Relaxed structures: P6/mmm ScB2(0001) on P21/c Sr2B2O5(001)

10 cells of ScB2(0001) on 2 of Sr2B2O5(001), with [1-100] along [010]; the film is strained by −1.7% and −2.0% in the plane and +0.7% along its normal. The learned potential PET-MAD placed the film on the substrate, for up to three pairs of terminations. DFT then relaxed up to 6 Å on each side of the interface, with the rest of the substrate held and the rest of the film rigid, and the same atoms of each slab alone.

The interface (112 B, 80 O, 40 Sc and 32 Sr atoms), relaxed in r2SCAN+rVV10:
264
Lattice="5.3353 0 0 0 15.4451 0 0 0 50.4" pbc="T T F"
O 4.655 6.994 7.178
O 4.655 14.717 7.178
Sr 3.099 1.355 7.441
Sr 3.099 9.078 7.441
O 1.507 3.147 7.461
O 1.507 10.869 7.461
O 4.436 3.324 7.635
O 4.436 11.046 7.635
Sr 2.914 5.225 7.693
Sr 2.914 12.948 7.693
B 0.358 3.572 8.025
B 0.358 11.294 8.025
B 0.14 7.442 8.148
B 0.14 15.165 8.148
O 1.495 7.328 8.269
O 1.495 15.051 8.269
O 4.725 0.465 9.154
O 0.604 4.434 9.176
O 4.725 8.187 9.154
O 0.604 12.157 9.176
O 3.778 5.241 10.009
O 3.778 12.964 10.009
B 5.131 5.141 10.128
B 5.131 12.864 10.128
B 4.945 1.266 10.299
B 4.945 8.989 10.299
Sr 2.409 7.31 10.722
Sr 2.409 15.033 10.722
O 0.817 1.459 10.869
O 3.793 1.725 10.86
O 0.817 9.182 10.869
O 3.793 9.448 10.86
Sr 2.191 3.531 11.062
Sr 2.191 11.253 11.062
O 0.537 5.647 11.155
O 0.537 13.37 11.155
O 3.176 7.284 13.079
O 3.176 15.006 13.079
Sr 4.854 1.72 13.171
Sr 4.854 9.443 13.171
O 3.486 3.795 13.326
O 3.486 11.518 13.326
O 1.132 3.505 13.403
O 1.132 11.227 13.403
Sr 5.094 5.646 13.506
Sr 5.094 13.369 13.506
B 2.296 3.959 13.943
B 2.296 11.681 13.943
B 2.42 0.102 14.075
B 2.42 7.825 14.075
O 1.073 0.01 14.213
O 1.073 7.733 14.213
O 3.22 0.867 14.997
O 3.22 8.59 14.997
O 2.116 4.722 15.129
O 2.116 12.445 15.129
O 4.263 5.579 15.913
O 4.263 13.302 15.913
B 2.916 5.487 16.051
B 2.916 13.21 16.051
B 3.039 1.631 16.183
B 3.039 9.354 16.183
Sr 0.241 7.666 16.619
Sr 0.241 15.389 16.619
O 4.203 2.085 16.723
O 4.203 9.807 16.723
O 1.849 1.794 16.8
O 1.849 9.517 16.8
Sr 0.482 3.87 16.955
O 2.16 6.029 17.047
Sr 0.482 11.592 16.955
O 2.16 13.751 17.047
O 4.827 7.639 18.981
O 4.827 15.361 18.981
Sr 3.149 2.075 19.072
Sr 3.149 9.798 19.072
O 4.517 4.151 19.227
O 4.517 11.873 19.227
O 1.536 3.86 19.304
O 1.536 11.583 19.304
Sr 2.909 6.002 19.408
Sr 2.909 13.724 19.408
B 0.372 4.314 19.844
B 0.372 12.037 19.844
B 0.248 0.458 19.976
B 0.248 8.18 19.976
O 1.595 0.366 20.114
O 1.595 8.088 20.114
O 4.783 1.223 20.899
O 4.783 8.945 20.899
O 0.552 5.078 21.03
O 0.552 12.8 21.03
O 3.74 5.935 21.815
O 3.74 13.657 21.815
B 5.088 5.843 21.953
B 5.088 13.565 21.953
B 4.964 1.986 22.085
B 4.964 9.709 22.085
Sr 2.426 0.299 22.521
Sr 2.426 8.022 22.521
O 3.8 2.441 22.624
O 3.8 10.163 22.624
O 0.819 2.15 22.702
O 0.819 9.872 22.702
Sr 2.186 4.225 22.857
O 0.508 6.384 22.948
Sr 2.186 11.948 22.857
O 0.508 14.107 22.948
O 3.32 8.06 24.846
Sr 4.863 10.092 24.93
O 3.261 0.508 24.974
Sr 4.825 2.371 24.984
O 3.442 4.551 25.06
Sr 5.075 6.324 25.213
Sr 4.776 13.986 25.244
O 1.119 4.227 25.331
O 3.302 12.042 25.283
O 0.941 0.407 25.485
O 0.953 11.966 25.484
B 2.197 0.81 25.75
B 2.311 4.736 25.768
O 1.211 8.448 25.932
B 2.564 8.487 25.898
B 2.177 12.331 26.011
O 2.278 1.597 26.968
O 2.189 5.512 26.972
O 3.389 9.034 26.966
O 2.126 12.981 27.265
O 4.497 5.693 27.536
O 4.556 1.839 27.569
O 4.391 13.702 27.731
B 3.219 5.91 27.934
B 3.293 1.7 27.996
Sr 0.599 3.759 27.964
Sr 0.198 11.524 28.053
Sr 0.769 15.323 28.066
Sr 0.424 7.659 28.17
B 3.057 9.379 28.326
B 3.219 13.273 28.393
O 1.785 9.594 28.69
O 2.845 6.752 28.953
O 4.13 9.439 29.19
O 2.821 1.621 29.289
O 2.64 14.17 29.397
Sc 1.847 0.207 30.932
Sc 4.419 1.779 30.906
Sc 1.833 6.35 30.884
Sc 1.763 9.538 30.894
Sc 1.829 12.662 30.905
Sc 4.391 14.071 30.9
Sc 1.813 3.237 30.968
Sc 4.489 4.877 30.975
Sc 4.405 7.979 30.974
Sc 4.407 11.011 30.966
B 0.009 0.215 32.648
B 3.577 0.215 32.642
B 0.893 1.751 32.639
B 0.903 4.847 32.648
B 0.012 6.404 32.649
B 3.562 6.398 32.641
B 0.888 7.943 32.636
B 2.654 7.946 32.632
B 0.003 9.491 32.624
B 0.886 11.046 32.636
B 2.655 11.04 32.639
B 0.003 12.58 32.644
B 3.56 12.579 32.65
B 0.887 14.124 32.63
B 2.68 1.756 32.66
B 0.012 3.304 32.651
B 3.572 3.307 32.661
B 2.675 4.846 32.651
B 3.544 9.492 32.654
B 2.67 14.121 32.672
Sc 1.783 0.215 34.43
Sc 4.455 1.76 34.434
Sc 1.784 3.307 34.438
Sc 4.455 4.854 34.436
Sc 1.782 6.401 34.432
Sc 4.448 7.945 34.421
Sc 1.775 9.49 34.42
Sc 4.446 11.033 34.428
Sc 1.778 12.578 34.429
Sc 4.452 14.119 34.429
B 0.004 0.22 36.197
B 3.561 0.22 36.197
B 0.893 1.764 36.197
B 2.671 1.764 36.197
B 0.004 3.309 36.197
B 3.561 3.309 36.197
B 0.893 4.853 36.197
B 2.671 4.853 36.197
B 0.004 6.398 36.197
B 3.561 6.398 36.197
B 0.893 7.942 36.197
B 2.671 7.942 36.197
B 0.004 9.487 36.197
B 3.561 9.487 36.197
B 0.893 11.031 36.197
B 2.671 11.031 36.197
B 0.004 12.576 36.197
B 3.561 12.576 36.197
B 0.893 14.12 36.197
B 2.671 14.12 36.197
Sc 1.782 0.22 37.974
Sc 4.45 1.764 37.974
Sc 1.782 3.309 37.974
Sc 4.45 4.853 37.974
Sc 1.782 6.398 37.974
Sc 4.45 7.942 37.974
Sc 1.782 9.487 37.974
Sc 4.45 11.031 37.974
Sc 1.782 12.576 37.974
Sc 4.45 14.12 37.974
B 0.005 0.215 39.74
B 3.562 0.216 39.741
B 0.894 1.76 39.741
B 2.673 1.76 39.74
B 0.005 3.304 39.74
B 3.562 3.305 39.741
B 0.894 4.849 39.741
B 2.673 4.849 39.74
B 0.005 6.393 39.74
B 3.562 6.394 39.741
B 0.894 7.938 39.741
B 2.673 7.938 39.74
B 0.005 9.482 39.74
B 3.562 9.483 39.741
B 0.894 11.027 39.741
B 2.673 11.027 39.74
B 0.005 12.572 39.74
B 3.562 12.572 39.741
B 0.894 14.116 39.741
B 2.673 14.116 39.74
Sc 1.78 0.215 41.555
Sc 4.448 1.76 41.555
Sc 1.78 3.304 41.555
Sc 4.448 4.849 41.555
Sc 1.78 6.393 41.555
Sc 4.448 7.938 41.555
Sc 1.78 9.482 41.555
Sc 4.448 11.027 41.555
Sc 1.78 12.571 41.555
Sc 4.448 14.116 41.555
B 0.002 0.212 43.215
B 3.558 0.214 43.217
B 0.891 1.759 43.217
B 2.67 1.756 43.215
B 0.002 3.301 43.215
B 3.558 3.303 43.217
B 0.891 4.848 43.217
B 2.67 4.845 43.215
B 0.002 6.39 43.215
B 3.558 6.393 43.217
B 0.891 7.937 43.217
B 2.67 7.934 43.215
B 0.002 9.479 43.215
B 3.558 9.482 43.217
B 0.891 11.026 43.217
B 2.67 11.024 43.215
B 0.002 12.568 43.215
B 3.558 12.571 43.217
B 0.891 14.115 43.217
B 2.67 14.113 43.215

The strained slab of P6/mmm ScB2(0001) alone (80 B and 40 Sc atoms), relaxed in r2SCAN+rVV10:
120
Lattice="5.3353 0 0 0 15.4451 0 0 0 25.6" pbc="T T F"
Sc 1.714 0.242 6.65
Sc 4.381 1.787 6.65
Sc 1.714 3.331 6.65
Sc 4.381 4.876 6.65
Sc 1.714 6.42 6.65
Sc 4.381 7.965 6.65
Sc 1.714 9.509 6.65
Sc 4.381 11.054 6.65
Sc 1.714 12.598 6.65
Sc 4.381 14.143 6.65
B 3.494 0.238 8.374
B 5.272 0.238 8.376
B 0.827 1.782 8.374
B 2.605 1.782 8.376
B 3.494 3.327 8.374
B 5.272 3.327 8.376
B 0.827 4.871 8.374
B 2.605 4.871 8.376
B 3.494 6.416 8.374
B 5.272 6.416 8.376
B 0.827 7.96 8.374
B 2.605 7.96 8.376
B 3.494 9.505 8.374
B 5.272 9.505 8.376
B 0.827 11.05 8.374
B 2.605 11.049 8.376
B 3.494 12.594 8.374
B 5.272 12.594 8.376
B 0.827 14.139 8.374
B 2.605 14.139 8.376
Sc 1.718 0.242 10.168
Sc 4.385 1.786 10.168
Sc 1.718 3.331 10.168
Sc 4.385 4.875 10.168
Sc 1.718 6.42 10.168
Sc 4.385 7.964 10.168
Sc 1.718 9.509 10.168
Sc 4.385 11.053 10.168
Sc 1.718 12.598 10.168
Sc 4.385 14.142 10.168
B 3.498 0.239 11.93
B 5.276 0.239 11.93
B 0.83 1.784 11.93
B 2.609 1.784 11.93
B 3.498 3.328 11.93
B 5.276 3.328 11.93
B 0.83 4.873 11.93
B 2.609 4.873 11.93
B 3.498 6.417 11.93
B 5.276 6.417 11.93
B 0.83 7.962 11.93
B 2.609 7.962 11.93
B 3.498 9.506 11.93
B 5.276 9.506 11.93
B 0.83 11.051 11.93
B 2.609 11.051 11.93
B 3.498 12.595 11.93
B 5.276 12.595 11.93
B 0.83 14.14 11.93
B 2.609 14.14 11.93
Sc 1.719 0.239 13.707
Sc 4.387 1.784 13.707
Sc 1.719 3.328 13.707
Sc 4.387 4.873 13.707
Sc 1.719 6.417 13.707
Sc 4.387 7.962 13.707
Sc 1.719 9.506 13.707
Sc 4.387 11.051 13.707
Sc 1.719 12.595 13.707
Sc 4.387 14.14 13.707
B 3.499 0.235 15.474
B 5.278 0.235 15.473
B 0.831 1.78 15.474
B 2.61 1.779 15.473
B 3.499 3.324 15.474
B 5.278 3.324 15.473
B 0.831 4.869 15.474
B 2.61 4.868 15.473
B 3.499 6.413 15.474
B 5.278 6.413 15.473
B 0.831 7.957 15.474
B 2.61 7.957 15.473
B 3.499 9.502 15.474
B 5.278 9.502 15.473
B 0.831 11.046 15.474
B 2.61 11.046 15.473
B 3.499 12.591 15.474
B 5.278 12.591 15.473
B 0.831 14.136 15.474
B 2.61 14.136 15.473
Sc 1.717 0.235 17.288
Sc 4.385 1.779 17.288
Sc 1.717 3.324 17.288
Sc 4.385 4.868 17.288
Sc 1.717 6.413 17.288
Sc 4.385 7.957 17.288
Sc 1.717 9.502 17.288
Sc 4.385 11.046 17.288
Sc 1.717 12.591 17.288
Sc 4.385 14.135 17.288
B 3.496 0.234 18.95
B 5.275 0.231 18.948
B 0.828 1.778 18.95
B 2.607 1.776 18.948
B 3.496 3.323 18.95
B 5.275 3.32 18.948
B 0.828 4.867 18.95
B 2.607 4.865 18.948
B 3.496 6.412 18.95
B 5.275 6.409 18.948
B 0.828 7.957 18.95
B 2.607 7.954 18.948
B 3.496 9.501 18.95
B 5.275 9.499 18.948
B 0.828 11.046 18.95
B 2.607 11.043 18.948
B 3.496 12.59 18.95
B 5.275 12.588 18.948
B 0.828 14.134 18.95
B 2.607 14.132 18.948

The interface (112 B, 80 O, 40 Sc and 32 Sr atoms), relaxed in r2SCAN+rVV10:
264
Lattice="5.3353 0 0 0 15.4451 0 0 0 50.4" pbc="T T F"
O 4.655 6.994 7.134
O 4.655 14.717 7.134
Sr 3.099 1.355 7.397
O 1.507 3.147 7.417
Sr 3.099 9.078 7.397
O 1.507 10.869 7.417
O 4.436 3.324 7.592
Sr 2.914 5.225 7.649
O 4.436 11.046 7.592
Sr 2.914 12.948 7.649
B 0.358 3.572 7.981
B 0.358 11.294 7.981
B 0.14 7.442 8.104
B 0.14 15.165 8.104
O 1.495 7.328 8.225
O 1.495 15.051 8.225
O 4.725 0.465 9.111
O 0.604 4.434 9.133
O 4.725 8.187 9.111
O 0.604 12.157 9.133
O 3.778 5.241 9.965
O 3.778 12.964 9.965
B 5.131 5.141 10.084
B 5.131 12.864 10.084
B 4.945 1.266 10.255
B 4.945 8.989 10.255
Sr 2.409 7.31 10.678
Sr 2.409 15.033 10.678
O 0.817 1.459 10.825
O 3.793 1.725 10.816
O 0.817 9.182 10.825
O 3.793 9.448 10.816
Sr 2.191 3.531 11.018
Sr 2.191 11.253 11.018
O 0.537 5.647 11.111
O 0.537 13.37 11.111
O 3.176 7.284 13.035
O 3.176 15.006 13.035
Sr 4.854 1.72 13.127
Sr 4.854 9.443 13.127
O 3.486 3.795 13.282
O 3.486 11.518 13.282
O 1.132 3.505 13.359
O 1.132 11.227 13.359
Sr 5.094 5.646 13.462
Sr 5.094 13.369 13.462
B 2.296 3.959 13.899
B 2.296 11.681 13.899
B 2.42 0.102 14.031
B 2.42 7.825 14.031
O 1.073 0.01 14.169
O 1.073 7.733 14.169
O 3.22 0.867 14.953
O 3.22 8.59 14.953
O 2.116 4.722 15.085
O 2.116 12.445 15.085
O 4.263 5.579 15.869
O 4.263 13.302 15.869
B 2.916 5.487 16.007
B 2.916 13.21 16.007
B 3.039 1.631 16.139
B 3.039 9.354 16.139
Sr 0.241 7.666 16.576
Sr 0.241 15.389 16.576
O 4.203 2.085 16.679
O 4.203 9.807 16.679
O 1.849 1.794 16.756
O 1.849 9.517 16.756
Sr 0.482 3.87 16.911
Sr 0.482 11.592 16.911
O 2.16 6.029 17.003
O 2.16 13.751 17.003
O 4.827 7.639 18.937
O 4.827 15.361 18.937
Sr 3.149 2.075 19.028
Sr 3.149 9.798 19.028
O 4.517 4.151 19.183
O 4.517 11.873 19.183
O 1.536 3.86 19.26
O 1.536 11.583 19.26
Sr 2.909 6.002 19.364
Sr 2.909 13.724 19.364
B 0.372 4.314 19.8
B 0.372 12.037 19.8
B 0.248 0.458 19.932
B 0.248 8.18 19.932
O 1.595 0.366 20.07
O 1.595 8.088 20.07
O 4.783 1.223 20.855
O 4.783 8.945 20.855
O 0.552 5.078 20.986
O 0.552 12.8 20.986
O 3.74 5.935 21.771
O 3.74 13.657 21.771
B 5.088 5.843 21.909
B 5.088 13.565 21.909
B 4.964 1.986 22.041
B 4.964 9.709 22.041
Sr 2.426 0.299 22.477
Sr 2.426 8.022 22.477
O 3.8 2.441 22.581
O 3.8 10.163 22.581
O 0.819 2.15 22.658
O 0.819 9.872 22.658
Sr 2.186 4.225 22.813
Sr 2.186 11.948 22.813
O 0.508 6.384 22.904
O 0.508 14.107 22.904
O 2.953 15.163 24.684
O 3.304 8.039 24.789
Sr 4.921 10.118 24.948
Sr 4.98 2.45 25.024
O 3.512 4.458 24.987
Sr 5.042 6.342 25.222
O 1.13 11.982 25.242
O 3.496 12.134 25.187
Sr 5.055 14.033 25.225
O 1.196 4.309 25.466
B 2.405 0.43 25.687
O 1.095 8.259 25.728
B 2.454 4.712 25.78
B 2.446 8.219 25.82
B 2.314 12.397 25.759
O 1.074 0.599 25.907
O 3.384 1.059 26.508
O 2.146 13.242 26.925
O 2.551 5.512 26.966
O 3.014 8.389 27.124
B 3.28 2.089 27.511
O 4.508 10.167 27.517
B 3.226 9.752 27.607
O 4.475 2.708 27.664
O 4.753 6.159 27.765
O 4.275 13.927 27.839
B 3.453 5.968 27.968
O 2.143 10.396 28.036
B 2.97 13.722 27.964
O 2.128 2.275 28.148
Sr 0.683 8.336 28.25
Sr 0.397 0.565 28.298
Sr 0.834 4.245 28.365
Sr 0.444 12.009 28.357
O 2.131 13.995 29.084
O 2.759 6.133 29.171
B 3.062 6.245 30.599
B 2.136 13.965 30.578
B 4.753 0.057 31.04
B 3.041 0.158 30.983
B 2.099 1.59 30.972
B 4.79 3.133 31.04
B 3.013 3.186 30.998
B 4.906 6.233 30.974
B 2.085 7.878 31.009
B 3.011 9.291 30.964
B 4.798 9.341 31.023
B 0.327 10.833 31.046
B 2.106 10.882 30.954
B 3.039 12.319 30.971
B 4.754 12.418 31.044
B 0.212 13.96 30.996
B 0.332 1.638 31.054
B 2.079 4.589 31.075
B 0.364 4.7 31.093
B 0.364 7.773 31.056
Sc 1.228 0.026 32.583
Sc 3.892 4.717 32.62
Sc 1.287 6.241 32.64
Sc 3.889 7.753 32.598
Sc 1.229 12.438 32.582
Sc 3.828 13.959 32.629
Sc 3.894 1.625 32.681
Sc 1.218 3.118 32.715
Sc 1.223 9.345 32.7
Sc 3.893 10.846 32.676
B 0.326 13.957 34.442
B 2.105 13.957 34.441
B 2.998 0.056 34.455
B 4.778 0.05 34.454
B 0.335 1.593 34.465
B 2.113 1.595 34.467
B 3.003 3.148 34.469
B 4.779 3.15 34.466
B 0.339 4.696 34.465
B 2.118 4.691 34.467
B 3.011 6.236 34.45
B 4.79 6.236 34.451
B 0.338 7.775 34.459
B 2.119 7.779 34.462
B 3.004 9.321 34.462
B 4.78 9.319 34.458
B 0.335 10.875 34.458
B 2.113 10.873 34.461
B 2.998 12.413 34.452
B 4.778 12.418 34.451
Sc 1.224 0.056 36.221
Sc 3.892 1.601 36.221
Sc 1.224 3.145 36.221
Sc 3.892 4.69 36.221
Sc 1.224 6.234 36.221
Sc 3.892 7.779 36.221
Sc 1.224 9.323 36.221
Sc 3.892 10.868 36.221
Sc 1.224 12.412 36.221
Sc 3.892 13.957 36.221
B 3.003 0.056 37.998
B 4.781 0.056 37.998
B 0.335 1.601 37.998
B 2.113 1.601 37.998
B 3.003 3.145 37.998
B 4.781 3.145 37.998
B 0.335 4.69 37.998
B 2.113 4.69 37.998
B 3.003 6.234 37.998
B 4.781 6.234 37.998
B 0.335 7.779 37.998
B 2.113 7.779 37.998
B 3.003 9.323 37.998
B 4.781 9.323 37.998
B 0.335 10.868 37.998
B 2.113 10.868 37.998
B 3.003 12.412 37.998
B 4.781 12.412 37.998
B 0.335 13.957 37.998
B 2.113 13.957 37.998
Sc 1.223 0.059 39.761
Sc 3.891 1.604 39.761
Sc 1.223 3.148 39.761
Sc 3.891 4.693 39.761
Sc 1.223 6.237 39.761
Sc 3.891 7.782 39.761
Sc 1.223 9.326 39.761
Sc 3.891 10.871 39.761
Sc 1.223 12.415 39.761
Sc 3.891 13.96 39.761
B 3 0.056 41.554
B 4.778 0.055 41.553
B 0.332 1.6 41.554
B 2.11 1.599 41.553
B 3 3.144 41.554
B 4.778 3.144 41.553
B 0.332 4.689 41.554
B 2.11 4.689 41.553
B 3 6.234 41.554
B 4.778 6.233 41.553
B 0.332 7.778 41.554
B 2.11 7.777 41.553
B 3 9.323 41.554
B 4.778 9.322 41.553
B 0.332 10.867 41.554
B 2.11 10.867 41.553
B 3 12.412 41.554
B 4.778 12.411 41.553
B 0.332 13.956 41.554
B 2.11 13.956 41.553
Sc 1.22 0.06 43.28
Sc 3.887 1.604 43.28
Sc 1.22 3.149 43.28
Sc 3.887 4.693 43.28
Sc 1.22 6.238 43.28
Sc 3.887 7.782 43.28
Sc 1.22 9.327 43.28
Sc 3.887 10.871 43.28
Sc 1.22 12.416 43.28
Sc 3.887 13.96 43.28

The strained slab of P6/mmm ScB2(0001) alone (80 B and 40 Sc atoms), relaxed in r2SCAN+rVV10:
120
Lattice="5.3353 0 0 0 15.4451 0 0 0 25.6" pbc="T T F"
B 4.769 0.05 6.685
B 3.021 0.052 6.685
B 0.353 1.597 6.685
B 2.101 1.594 6.685
B 3.02 3.141 6.685
B 4.768 3.139 6.685
B 0.353 4.686 6.685
B 2.101 4.683 6.685
B 3.021 6.23 6.685
B 4.769 6.228 6.685
B 0.353 7.775 6.685
B 2.101 7.772 6.685
B 3.02 9.319 6.685
B 4.768 9.317 6.685
B 0.353 10.864 6.685
B 2.102 10.861 6.685
B 3.02 12.409 6.685
B 4.768 12.405 6.685
B 0.352 13.953 6.685
B 2.1 13.95 6.685
Sc 1.227 0.051 8.304
Sc 3.894 1.595 8.304
Sc 1.227 3.14 8.304
Sc 3.894 4.684 8.304
Sc 1.227 6.229 8.304
Sc 3.894 7.773 8.304
Sc 1.227 9.318 8.304
Sc 3.894 10.862 8.304
Sc 1.227 12.407 8.304
Sc 3.894 13.951 8.304
B 3.008 0.051 10.132
B 4.781 0.051 10.132
B 0.34 1.596 10.132
B 2.114 1.595 10.132
B 3.007 3.14 10.132
B 4.781 3.14 10.132
B 0.34 4.684 10.132
B 2.114 4.684 10.132
B 3.008 6.229 10.132
B 4.782 6.229 10.132
B 0.34 7.774 10.132
B 2.114 7.773 10.132
B 3.007 9.318 10.132
B 4.781 9.318 10.132
B 0.34 10.863 10.132
B 2.114 10.863 10.132
B 3.008 12.407 10.132
B 4.781 12.407 10.132
B 0.34 13.951 10.132
B 2.113 13.952 10.132
Sc 1.227 0.051 11.893
Sc 3.894 1.595 11.893
Sc 1.227 3.14 11.893
Sc 3.894 4.684 11.893
Sc 1.227 6.229 11.893
Sc 3.894 7.774 11.893
Sc 1.227 9.318 11.893
Sc 3.894 10.863 11.893
Sc 1.227 12.407 11.893
Sc 3.894 13.952 11.893
B 3.005 0.051 13.67
B 4.784 0.051 13.67
B 0.338 1.595 13.67
B 2.116 1.595 13.67
B 3.005 3.14 13.67
B 4.784 3.14 13.67
B 0.338 4.684 13.67
B 2.116 4.684 13.67
B 3.005 6.229 13.67
B 4.784 6.229 13.67
B 0.338 7.774 13.67
B 2.116 7.774 13.67
B 3.005 9.318 13.67
B 4.784 9.318 13.67
B 0.338 10.863 13.67
B 2.116 10.863 13.67
B 3.005 12.407 13.67
B 4.784 12.407 13.67
B 0.338 13.952 13.67
B 2.116 13.952 13.67
Sc 1.226 0.054 15.432
Sc 3.893 1.598 15.432
Sc 1.226 3.143 15.432
Sc 3.893 4.687 15.432
Sc 1.226 6.232 15.432
Sc 3.893 7.776 15.432
Sc 1.226 9.321 15.432
Sc 3.893 10.865 15.432
Sc 1.226 12.41 15.432
Sc 3.893 13.954 15.432
B 4.781 0.05 17.225
B 3.003 0.05 17.226
B 0.335 1.595 17.226
B 2.113 1.594 17.225
B 3.003 3.139 17.226
B 4.781 3.139 17.225
B 0.335 4.684 17.226
B 2.113 4.683 17.225
B 3.003 6.228 17.226
B 4.781 6.228 17.225
B 0.335 7.773 17.226
B 2.113 7.772 17.225
B 3.003 9.317 17.226
B 4.781 9.317 17.225
B 0.335 10.862 17.226
B 2.113 10.861 17.225
B 3.003 12.406 17.226
B 4.781 12.406 17.225
B 0.335 13.951 17.226
B 2.113 13.95 17.225
Sc 1.222 0.055 18.951
Sc 3.89 1.599 18.951
Sc 1.222 3.143 18.951
Sc 3.89 4.688 18.951
Sc 1.222 6.232 18.951
Sc 3.89 7.777 18.951
Sc 1.222 9.322 18.951
Sc 3.89 10.866 18.951
Sc 1.222 12.411 18.951
Sc 3.89 13.955 18.951
